Relaxed surfaces of Ga2GeSe (I-42d)

Miller indices refer to the conventional cell with roughly a = 5.7 Å, c = 11.6 Å. A slab's termination, or an adsorbate's site, needn't be the most stable one. Unless it was free, the lattice is the bulk crystal's, which may come from another functional.

A (110) slab with H added as an adsorbate (8 Ga, 4 Ge, 1 H and 4 Se atoms, net moment 1 μB), relaxed in RPBE with the first 8 atoms held:
17
Lattice="7.2661 0 0 -2.495 6.8243 0 0 0 20.3673" pbc="T T F"
Ge 2.564 3.387 5.328
Se 7.139 0.055 5.763
Ga 0.379 2.499 6.281
Ga 2.414 5.702 6.31
Ga 3.455 2.542 7.587
Ge 3.484 0.064 7.935
Se 5.92 3.494 7.91
Ga -1.389 6.142 7.902
Ge 7.094 0.067 9.925
Se 2.32 3.474 9.911
Ga 2.217 6.12 9.979
Ga -0.119 2.55 10.094
Ga -1.157 5.907 11.6
Ga 3.499 2.567 12.125
Ge 5.889 3.501 12.067
Se 1.081 6.785 12.182
H -0.552 3.012 13.306

A (110) slab with H added as an adsorbate (8 Ga, 4 Ge, 1 H and 4 Se atoms, net moment 1 μB), relaxed in RPBE with the first 8 atoms held:
17
Lattice="7.2661 0 0 -2.495 6.8243 0 0 0 20.3673" pbc="T T F"
Ge 2.564 3.387 5.328
Se 7.139 0.055 5.763
Ga 0.379 2.499 6.281
Ga 2.414 5.702 6.31
Ga 3.455 2.542 7.587
Ge 3.484 0.064 7.935
Se 5.92 3.494 7.91
Ga -1.389 6.142 7.902
Ge 7.113 0.069 9.936
Se 2.302 3.495 9.921
Ga 2.228 6.144 9.981
Ga -0.118 2.577 10.162
Ga -1.133 5.896 11.625
Ga 3.499 2.588 12.086
Ge 5.866 3.491 12.137
Se 3.59 0.012 12.164
H 2.457 2.919 13.223

A (110) slab with H added as an adsorbate (8 Ga, 4 Ge, 1 H and 4 Se atoms, net moment 0.8 μB), relaxed in RPBE with the first 8 atoms held:
17
Lattice="7.2661 0 0 -2.495 6.8243 0 0 0 20.3673" pbc="T T F"
Ge 2.564 3.387 5.328
Se 7.139 0.055 5.763
Ga 0.379 2.499 6.281
Ga 2.414 5.702 6.31
Ga 3.455 2.542 7.587
Ge 3.484 0.064 7.935
Se 5.92 3.494 7.91
Ga -1.389 6.142 7.902
Se 2.232 3.508 9.935
Ga 2.239 6.179 9.983
Ge 4.657 6.781 9.977
Ga -0.198 2.466 10.188
Ga 3.924 2.54 11.56
Se 3.573 0.157 12.136
Ge -1.234 3.738 12.13
Ga -1.412 6.297 12.127
H 0.58 0.099 13.484

A (110) slab with H added as an adsorbate (8 Ga, 4 Ge, 1 H and 4 Se atoms, net moment 1 μB), relaxed in RPBE with the first 8 atoms held:
17
Lattice="7.2661 0 0 -2.495 6.8243 0 0 0 20.3673" pbc="T T F"
Ge 2.564 3.387 5.328
Se 7.139 0.055 5.763
Ga 0.379 2.499 6.281
Ga 2.414 5.702 6.31
Ga 3.455 2.542 7.587
Ge 3.484 0.064 7.935
Se 5.92 3.494 7.91
Ga -1.389 6.142 7.902
H 4.756 1.587 9.934
Se 2.32 3.508 9.875
Ge 7.15 0.08 9.959
Ga 2.242 6.254 10.03
Ga -0.086 2.606 10.281
Ga 4.068 2.284 11.247
Ga -1.062 5.877 11.6
Se 3.585 0.017 12.298
Ge 5.961 3.531 12.352

A (110) slab with H added as an adsorbate (8 Ga, 4 Ge, 1 H and 4 Se atoms), relaxed in RPBE with the first 8 atoms held:
17
Lattice="7.2661 0 0 -2.495 6.8243 0 0 0 20.3673" pbc="T T F"
Ge 2.564 3.387 5.328
Se 7.139 0.055 5.763
Ga 0.379 2.499 6.281
Ga 2.414 5.702 6.31
Ga 3.455 2.542 7.587
Ge 3.484 0.064 7.935
Se 5.92 3.494 7.91
Ga -1.389 6.142 7.902
Ge 7.143 0.094 9.938
Se 2.346 3.445 9.98
Ga 2.287 6.116 9.974
Ga -0.209 2.651 10.233
Ga -0.821 5.567 11.052
Ga 3.978 2.334 11.582
Se 1.113 6.766 12.194
H -1.556 4.72 12.608
Ge -1.127 3.094 12.671

A (110) slab (8 Ga, 4 Ge and 4 Se atoms), relaxed in RPBE with the first 8 atoms held:
16
Lattice="7.2661 0 0 -2.495 6.8243 0 0 0 20.3673" pbc="T T F"
Ge 2.564 3.387 5.328
Se 7.139 0.055 5.763
Ga 0.379 2.499 6.281
Ga 2.414 5.702 6.31
Ga 3.455 2.542 7.587
Ge 3.484 0.064 7.935
Se 5.92 3.494 7.91
Ga -1.389 6.142 7.902
Ge 7.115 0.057 9.935
Se 2.282 3.49 9.957
Ga 2.243 6.135 9.967
Ga -0.184 2.535 10.293
Ga 4.006 2.507 11.59
Ga -1.215 5.71 11.565
Se 3.507 0.061 12.107
Ge -1.075 3.394 12.547
